Relaxed structures: P4mm BaTiO3(100) on Pm-3m SrTiO3(110)

4 cells of BaTiO3(100) on 3 of SrTiO3(110), with [010] along [001]; the film is strained by +2.5% and −1.9% in the plane and +0.3% along its normal. The learned potential PET-MAD placed the film on the substrate, for up to three pairs of terminations. DFT then relaxed up to 6 Å on each side of the interface, with the rest of the substrate held and the rest of the film rigid, and the same atoms of each slab alone.

The interface (20 Ba, 123 O, 21 Sr and 41 Ti atoms), relaxed in r2SCAN+rVV10:
205
Lattice="3.902 0 0 0 16.5547 0 0 0 51.84" pbc="T T F"
O 1.954 4.438 6.67
O 1.954 9.956 6.67
O 1.954 15.475 6.67
O 0.002 2.602 7.576
O 0.002 8.12 7.576
O 0.002 13.638 7.576
Ti 1.952 3.034 7.699
Ti 1.952 8.552 7.699
Ti 1.952 14.07 7.699
Sr 0.001 0.075 7.752
Sr 0.001 5.593 7.752
Sr 0.001 11.111 7.752
O 1.952 1.203 8.989
O 1.952 6.721 8.989
O 1.952 12.239 8.989
O 1.95 3.964 9.249
O 1.95 9.482 9.249
O 1.95 15.001 9.249
Ti 1.953 0.065 10.476
Sr 0.001 2.793 10.522
O 0 5.502 10.484
Ti 1.953 5.583 10.476
Sr 0.001 8.312 10.522
O 0 11.02 10.484
Ti 1.953 11.102 10.476
Sr 0.001 13.83 10.522
O 0 16.538 10.484
O 1.951 1.38 11.868
O 1.951 4.139 11.868
O 1.951 6.898 11.868
O 1.951 9.657 11.868
O 1.951 12.416 11.868
O 1.951 15.175 11.868
Sr 0 0 13.248
O 0 2.759 13.248
Ti 1.951 2.759 13.248
Sr 0 5.518 13.248
O 0 8.277 13.248
Ti 1.951 8.277 13.248
Sr 0 11.037 13.248
O 0 13.796 13.248
Ti 1.951 13.796 13.248
O 1.951 1.38 14.628
O 1.951 4.139 14.628
O 1.951 6.898 14.628
O 1.951 9.657 14.628
O 1.951 12.416 14.628
O 1.951 15.175 14.628
O 0 0 16.007
Ti 1.951 0 16.007
Sr 0 2.759 16.007
O 0 5.518 16.007
Ti 1.951 5.518 16.007
Sr 0 8.277 16.007
O 0 11.037 16.007
Ti 1.951 11.037 16.007
Sr 0 13.796 16.007
O 1.951 1.38 17.387
O 1.951 4.139 17.387
O 1.951 6.898 17.387
O 1.951 9.657 17.387
O 1.951 12.416 17.387
O 1.951 15.175 17.387
Sr 0 0 18.766
O 0 2.759 18.766
Ti 1.951 2.759 18.766
Sr 0 5.518 18.766
O 0 8.277 18.766
Ti 1.951 8.277 18.766
Sr 0 11.037 18.766
O 0 13.796 18.766
Ti 1.951 13.796 18.766
O 1.956 4.218 20.099
O 1.953 9.718 20.076
O 1.963 15.178 20.061
O 1.956 1.431 20.192
O 1.952 6.978 20.248
O 1.95 12.442 20.218
Sr 3.893 13.835 21.43
O 0.017 16.504 21.405
Ti 1.911 0.027 21.523
Sr 3.877 2.729 21.518
Sr 3.891 8.236 21.454
O 0.001 10.994 21.532
Ti 1.932 11.057 21.499
Ti 1.94 5.465 21.604
O 0.007 5.574 21.59
O 1.952 3.986 22.743
O 1.947 9.41 22.718
O 1.95 14.932 22.674
O 1.989 1.108 22.997
O 1.951 12.179 23.06
O 1.972 6.703 23.282
O 0.016 2.643 24.057
Ti 1.938 13.887 24.092
Ti 1.864 2.654 24.248
Ti 1.91 8.421 24.19
O 3.898 13.631 24.216
Sr 3.901 11.1 24.323
Sr 0.004 5.374 24.43
O 0.027 8.259 24.383
Sr 3.873 0.094 24.935
O 1.963 10.083 25.3
O 2 4.074 25.444
O 1.936 15.189 25.414
O 1.919 1.514 25.797
Ti 2.073 2.945 27.097
O 3.845 6.51 27.107
O 1.959 12.842 27.095
Ti 1.89 10.319 27.151
O 0.027 10.648 27.205
Ti 1.96 14.584 27.242
O 3.891 15.105 27.268
O 3.846 2.671 27.356
O 1.913 8.525 27.409
Ti 2.024 6.537 27.575
O 1.914 4.702 27.774
Ba 0.003 0.379 29.204
Ba 0.002 12.637 29.154
O 1.948 14.887 29.2
O 1.943 2.388 29.313
Ba 0.003 8.678 29.337
O 1.962 10.688 29.277
Ba 0.008 4.427 29.443
O 1.982 6.721 29.365
O 1.954 0.426 31.241
Ti 1.954 2.245 31.237
O 1.955 12.892 31.227
Ti 1.947 14.72 31.231
O 0.005 14.905 31.23
O 0.001 2.456 31.31
O 1.956 4.675 31.322
O 0.013 6.664 31.306
O 1.956 8.773 31.323
Ti 1.953 10.613 31.264
O 0.007 10.784 31.268
Ti 1.952 6.489 31.38
Ba 0.005 0.315 33.271
O 1.955 2.476 33.271
Ba 0.005 4.454 33.271
O 1.955 6.614 33.271
Ba 0.005 8.593 33.271
O 1.955 10.753 33.271
Ba 0.005 12.731 33.271
O 1.955 14.892 33.271
O 1.955 0.495 35.264
Ti 1.956 2.305 35.265
O 0.004 2.501 35.264
O 1.955 4.634 35.264
Ti 1.956 6.443 35.265
O 0.004 6.64 35.264
O 1.955 8.773 35.264
Ti 1.956 10.582 35.265
O 0.004 10.778 35.264
O 1.955 12.911 35.264
Ti 1.956 14.721 35.265
O 0.004 14.917 35.264
Ba 0.005 0.315 37.257
O 1.955 2.476 37.257
Ba 0.005 4.454 37.257
O 1.955 6.614 37.257
Ba 0.005 8.593 37.257
O 1.955 10.753 37.257
Ba 0.005 12.731 37.257
O 1.955 14.892 37.257
O 1.955 0.495 39.251
Ti 1.956 2.305 39.252
O 0.004 2.501 39.251
O 1.955 4.634 39.251
Ti 1.956 6.443 39.252
O 0.004 6.64 39.251
O 1.955 8.773 39.251
Ti 1.956 10.582 39.252
O 0.004 10.778 39.251
O 1.955 12.911 39.251
Ti 1.956 14.721 39.252
O 0.004 14.917 39.251
Ba 0.005 0.313 41.217
O 1.955 2.474 41.225
Ba 0.005 4.452 41.217
O 1.955 6.613 41.225
Ba 0.005 8.591 41.217
O 1.955 10.751 41.225
Ba 0.005 12.73 41.217
O 1.955 14.89 41.225
O 0.004 2.483 43.239
O 0.004 6.622 43.239
O 0.004 10.76 43.239
O 0.004 14.899 43.239
O 1.955 0.455 43.269
Ti 1.954 2.324 43.269
O 1.955 4.594 43.269
Ti 1.954 6.463 43.269
O 1.955 8.732 43.269
Ti 1.954 10.602 43.269
O 1.955 12.871 43.269
Ti 1.954 14.74 43.269
Ba 0.007 0.297 45.12
Ba 0.007 4.436 45.12
Ba 0.007 8.575 45.12
Ba 0.007 12.713 45.12
O 1.954 2.485 45.162
O 1.954 6.624 45.162
O 1.954 10.763 45.162
O 1.954 14.901 45.162

The strained slab of P4mm BaTiO3(100) alone (20 Ba, 60 O and 20 Ti atoms), relaxed in r2SCAN+rVV10:
100
Lattice="3.902 0 0 0 16.5547 0 0 0 32" pbc="T T F"
O 1.961 0.566 7.129
O 0.013 2.557 7.063
O 1.96 4.705 7.129
O 0.018 6.696 7.063
O 1.961 8.843 7.129
O 0.017 10.834 7.063
O 1.961 12.982 7.129
O 0.018 14.973 7.063
Ti 1.948 2.326 7.211
Ti 1.941 6.465 7.212
Ti 1.944 10.603 7.211
Ti 1.942 14.742 7.211
Ba 0.004 0.339 9
Ba 0.002 4.478 9
Ba 0.003 8.616 9.001
Ba 0.003 12.755 9
O 1.956 2.49 9.084
O 1.957 6.629 9.084
O 1.957 10.768 9.084
O 1.957 14.906 9.084
O 1.955 0.504 11.081
Ti 1.957 2.314 11.094
O 0.002 2.512 11.077
O 1.954 4.643 11.081
Ti 1.956 6.453 11.094
O 0.002 6.651 11.077
O 1.955 8.782 11.081
Ti 1.955 10.592 11.094
O 0.004 10.789 11.076
O 1.955 12.92 11.081
Ti 1.956 14.73 11.094
O 0.003 14.928 11.077
Ba 0.004 0.324 13.059
O 1.954 2.484 13.059
Ba 0.004 4.463 13.059
O 1.954 6.623 13.059
Ba 0.004 8.601 13.059
O 1.954 10.762 13.059
Ba 0.004 12.74 13.059
O 1.954 14.9 13.059
O 1.954 0.504 15.052
Ti 1.955 2.313 15.053
O 0.003 2.51 15.052
O 1.954 4.643 15.052
Ti 1.955 6.452 15.053
O 0.003 6.648 15.052
O 1.954 8.781 15.052
Ti 1.955 10.591 15.053
O 0.003 10.787 15.052
O 1.954 12.92 15.052
Ti 1.955 14.729 15.053
O 0.003 14.926 15.052
Ba 0.004 0.324 17.045
O 1.954 2.484 17.045
Ba 0.004 4.463 17.045
O 1.954 6.623 17.045
Ba 0.004 8.601 17.045
O 1.954 10.762 17.045
Ba 0.004 12.74 17.045
O 1.954 14.9 17.045
O 1.954 0.504 19.039
Ti 1.955 2.313 19.04
O 0.003 2.51 19.039
O 1.954 4.643 19.039
Ti 1.955 6.452 19.04
O 0.003 6.648 19.039
O 1.954 8.781 19.039
Ti 1.955 10.591 19.04
O 0.003 10.787 19.039
O 1.954 12.92 19.039
Ti 1.955 14.729 19.04
O 0.003 14.926 19.039
Ba 0.005 0.322 21.005
O 1.954 2.483 21.013
Ba 0.005 4.461 21.005
O 1.954 6.621 21.013
Ba 0.005 8.599 21.005
O 1.954 10.76 21.013
Ba 0.005 12.738 21.005
O 1.954 14.899 21.013
O 0.003 2.492 23.026
O 0.003 6.63 23.026
O 0.003 10.769 23.026
O 0.003 14.908 23.026
O 1.954 0.463 23.057
Ti 1.954 2.333 23.056
O 1.954 4.602 23.057
Ti 1.954 6.471 23.056
O 1.954 8.741 23.057
Ti 1.954 10.61 23.056
O 1.954 12.88 23.057
Ti 1.954 14.749 23.056
Ba 0.006 0.306 24.908
O 1.953 2.494 24.95
Ba 0.006 4.445 24.908
O 1.953 6.633 24.95
Ba 0.006 8.583 24.908
O 1.953 10.771 24.95
Ba 0.006 12.722 24.908
O 1.953 14.91 24.95

The interface (20 Ba, 123 O, 21 Sr and 41 Ti atoms), relaxed in r2SCAN+rVV10:
205
Lattice="3.902 0 0 0 16.5547 0 0 0 53.76" pbc="T T F"
O 1.954 4.438 7.252
O 1.954 9.956 7.252
O 1.954 15.475 7.252
O 0.002 2.602 8.158
O 0.002 8.12 8.158
O 0.002 13.638 8.158
Sr 0.001 0.075 8.334
Ti 1.952 3.034 8.281
Sr 0.001 5.593 8.334
Ti 1.952 8.552 8.281
Sr 0.001 11.111 8.334
Ti 1.952 14.07 8.281
O 1.952 1.203 9.571
O 1.952 6.721 9.571
O 1.952 12.239 9.571
O 1.95 3.964 9.831
O 1.95 9.482 9.831
O 1.95 15.001 9.831
Ti 1.953 0.065 11.058
Sr 0.001 2.793 11.104
O 0 5.502 11.066
Ti 1.953 5.583 11.058
Sr 0.001 8.312 11.104
O 0 11.02 11.066
Ti 1.953 11.102 11.058
Sr 0.001 13.83 11.104
O 0 16.538 11.066
O 1.951 1.38 12.451
O 1.951 4.139 12.451
O 1.951 6.898 12.451
O 1.951 9.657 12.451
O 1.951 12.416 12.451
O 1.951 15.175 12.451
Sr 0 0 13.831
O 0 2.759 13.831
Ti 1.951 2.759 13.831
Sr 0 5.518 13.831
O 0 8.277 13.831
Ti 1.951 8.277 13.831
Sr 0 11.037 13.831
O 0 13.796 13.831
Ti 1.951 13.796 13.831
O 1.951 1.38 15.21
O 1.951 4.139 15.21
O 1.951 6.898 15.21
O 1.951 9.657 15.21
O 1.951 12.416 15.21
O 1.951 15.175 15.21
O 0 0 16.59
Ti 1.951 0 16.59
Sr 0 2.759 16.59
O 0 5.518 16.59
Ti 1.951 5.518 16.59
Sr 0 8.277 16.59
O 0 11.037 16.59
Ti 1.951 11.037 16.59
Sr 0 13.796 16.59
O 1.951 1.38 17.969
O 1.951 4.139 17.969
O 1.951 6.898 17.969
O 1.951 9.657 17.969
O 1.951 12.416 17.969
O 1.951 15.175 17.969
Sr 0 0 19.349
O 0 2.759 19.349
Ti 1.951 2.759 19.349
Sr 0 5.518 19.349
O 0 8.277 19.349
Ti 1.951 8.277 19.349
Sr 0 11.037 19.349
O 0 13.796 19.349
Ti 1.951 13.796 19.349
O 1.951 4.194 20.649
O 1.951 9.674 20.67
O 1.95 15.187 20.651
O 1.95 1.446 20.838
O 1.951 6.941 20.814
O 1.951 12.42 20.794
Sr 0.002 2.735 22.012
Sr 0.001 13.86 22.008
O 0.001 5.482 22.117
Ti 1.952 5.552 22.123
Sr 0 8.256 22.055
O 0.001 10.956 22.119
Ti 1.952 11.062 22.096
O 3.898 16.55 22.06
Ti 1.964 0.05 22.222
O 1.95 14.895 23.221
O 1.952 3.878 23.254
O 1.951 9.384 23.311
O 1.952 12.134 23.645
O 1.952 6.617 23.689
O 1.951 1.058 23.783
Ti 1.952 2.902 24.749
Ti 1.952 13.952 24.729
Ti 1.952 8.444 24.843
Sr 0.001 11.045 24.797
O 0.001 2.593 24.916
Sr 0.001 5.444 24.926
O 0.001 13.57 24.857
O 0.001 8.029 25.011
Sr 0.002 0.136 25.642
O 1.952 4.245 25.917
O 1.952 9.871 25.897
O 1.953 15.274 25.915
O 0.008 0.632 28.137
Ba 1.959 2.737 28.42
O 0.007 4.878 28.49
Ba 1.959 6.763 28.536
Ba 1.959 10.759 28.51
O 0.008 12.926 28.502
Ba 1.959 14.96 28.545
O 0.008 8.841 28.556
Ti 0.008 0.534 30.331
O 1.959 0.683 30.257
O 0.008 2.755 30.305
O 0.008 15.247 30.332
Ti 0.008 4.655 30.361
O 1.959 4.771 30.408
O 0.008 6.844 30.444
Ti 0.008 8.721 30.422
O 0.008 10.958 30.432
Ti 0.008 12.795 30.368
O 1.959 13.007 30.443
O 1.959 8.861 30.46
O 0.008 0.633 32.319
Ba 1.959 2.629 32.38
O 0.008 4.735 32.417
Ba 1.959 6.734 32.441
O 0.008 8.894 32.446
Ba 1.959 10.869 32.44
O 0.008 13.049 32.422
Ba 1.959 15 32.38
Ti 0.009 0.449 34.385
O 1.959 0.645 34.384
O 0.008 2.778 34.384
Ti 0.009 4.587 34.385
O 1.959 4.784 34.384
O 0.008 6.917 34.384
Ti 0.009 8.726 34.385
O 1.959 8.922 34.384
O 0.008 11.055 34.384
Ti 0.009 12.865 34.385
O 1.959 13.061 34.384
O 0.008 15.194 34.384
O 0.008 0.62 36.377
Ba 1.96 2.598 36.377
O 0.008 4.759 36.377
Ba 1.96 6.737 36.377
O 0.008 8.897 36.377
Ba 1.96 10.875 36.377
O 0.008 13.036 36.377
Ba 1.96 15.014 36.377
Ti 0.009 0.449 38.371
O 1.959 0.645 38.37
O 0.008 2.778 38.371
Ti 0.009 4.587 38.371
O 1.959 4.784 38.37
O 0.008 6.917 38.371
Ti 0.009 8.726 38.371
O 1.959 8.922 38.37
O 0.008 11.055 38.371
Ti 0.009 12.865 38.371
O 1.959 13.061 38.37
O 0.008 15.194 38.371
O 0.008 0.62 40.364
Ba 1.96 2.598 40.364
O 0.008 4.759 40.364
Ba 1.96 6.737 40.364
O 0.008 8.897 40.364
Ba 1.96 10.875 40.364
O 0.008 13.036 40.364
Ba 1.96 15.014 40.364
Ti 3.901 0.45 42.328
O 1.965 0.652 42.347
O 0.009 2.783 42.342
Ti 3.901 4.589 42.328
O 1.965 4.791 42.347
O 0.009 6.922 42.342
Ti 3.901 8.728 42.328
O 1.965 8.93 42.347
O 0.009 11.06 42.342
Ti 3.901 12.867 42.328
O 1.965 13.069 42.347
O 0.009 15.199 42.342
O 0.011 0.626 44.333
O 0.011 4.765 44.333
O 0.011 8.903 44.333
O 0.011 13.042 44.333
Ba 1.96 2.606 44.417
Ba 1.96 6.745 44.417
Ba 1.96 10.883 44.417
Ba 1.96 15.022 44.417
Ti 0.005 0.459 46.211
Ti 0.005 4.597 46.211
Ti 0.005 8.736 46.211
Ti 0.005 12.875 46.211
O 0.013 2.84 46.293
O 0.013 6.978 46.293
O 0.013 11.117 46.293
O 0.013 15.256 46.293
O 1.967 0.69 46.371
O 1.967 4.829 46.371
O 1.967 8.967 46.371
O 1.967 13.106 46.371

The strained slab of P4mm BaTiO3(100) alone (20 Ba, 60 O and 20 Ti atoms), relaxed in r2SCAN+rVV10:
100
Lattice="3.902 0 0 0 16.5547 0 0 0 32" pbc="T T F"
O 0.012 0.656 7.047
O 0.012 4.795 7.047
O 0.013 8.933 7.047
O 0.014 13.072 7.047
Ba 1.964 2.615 7.091
Ba 1.962 6.753 7.091
Ba 1.962 10.891 7.091
Ba 1.963 15.03 7.091
Ti 0.013 0.499 8.944
O 0.012 2.769 8.949
Ti 0.012 4.638 8.944
O 0.012 6.908 8.949
Ti 0.01 8.777 8.944
O 0.013 11.047 8.949
Ti 0.01 12.915 8.944
O 0.013 15.185 8.949
O 1.963 0.656 8.972
O 1.963 4.795 8.972
O 1.964 8.934 8.972
O 1.965 13.073 8.972
O 0.012 0.648 10.981
Ba 1.964 2.629 10.995
O 0.012 4.786 10.981
Ba 1.963 6.768 10.996
O 0.013 8.925 10.981
Ba 1.963 10.907 10.996
O 0.013 13.064 10.982
Ba 1.964 15.046 10.995
Ti 0.013 0.478 12.962
O 1.963 0.675 12.961
O 0.012 2.808 12.961
Ti 0.013 4.617 12.962
O 1.963 4.814 12.961
O 0.012 6.947 12.961
Ti 0.013 8.756 12.962
O 1.963 8.952 12.961
O 0.012 11.085 12.961
Ti 0.013 12.895 12.962
O 1.963 13.091 12.961
O 0.012 15.224 12.961
O 0.012 0.65 14.954
Ba 1.964 2.628 14.954
O 0.012 4.788 14.954
Ba 1.964 6.766 14.954
O 0.012 8.927 14.954
Ba 1.964 10.905 14.954
O 0.012 13.066 14.954
Ba 1.964 15.044 14.954
Ti 0.013 0.478 16.948
O 1.963 0.675 16.948
O 0.012 2.808 16.948
Ti 0.013 4.617 16.948
O 1.963 4.814 16.948
O 0.012 6.947 16.948
Ti 0.013 8.756 16.948
O 1.963 8.952 16.948
O 0.012 11.085 16.948
Ti 0.013 12.895 16.948
O 1.963 13.091 16.948
O 0.012 15.224 16.948
O 0.012 0.65 18.941
Ba 1.964 2.628 18.941
O 0.012 4.788 18.941
Ba 1.964 6.766 18.941
O 0.012 8.927 18.941
Ba 1.964 10.905 18.941
O 0.012 13.066 18.941
Ba 1.964 15.044 18.941
Ti 0.003 0.48 20.905
O 1.969 0.682 20.924
O 0.014 2.813 20.919
Ti 0.003 4.619 20.905
O 1.969 4.821 20.924
O 0.014 6.952 20.919
Ti 0.003 8.758 20.905
O 1.969 8.96 20.924
O 0.014 11.09 20.919
Ti 0.003 12.896 20.905
O 1.969 13.098 20.924
O 0.014 15.229 20.919
O 0.015 0.656 22.911
O 0.015 4.795 22.911
O 0.015 8.933 22.911
O 0.015 13.072 22.911
Ba 1.964 2.636 22.994
Ba 1.964 6.775 22.994
Ba 1.964 10.913 22.994
Ba 1.964 15.052 22.994
Ti 0.009 0.488 24.788
Ti 0.009 4.627 24.788
Ti 0.009 8.766 24.788
Ti 0.009 12.905 24.788
O 1.971 0.72 24.948
O 0.017 2.869 24.87
O 1.971 4.859 24.948
O 0.017 7.008 24.87
O 1.971 8.997 24.948
O 0.017 11.147 24.87
O 1.971 13.136 24.948
O 0.017 15.286 24.87
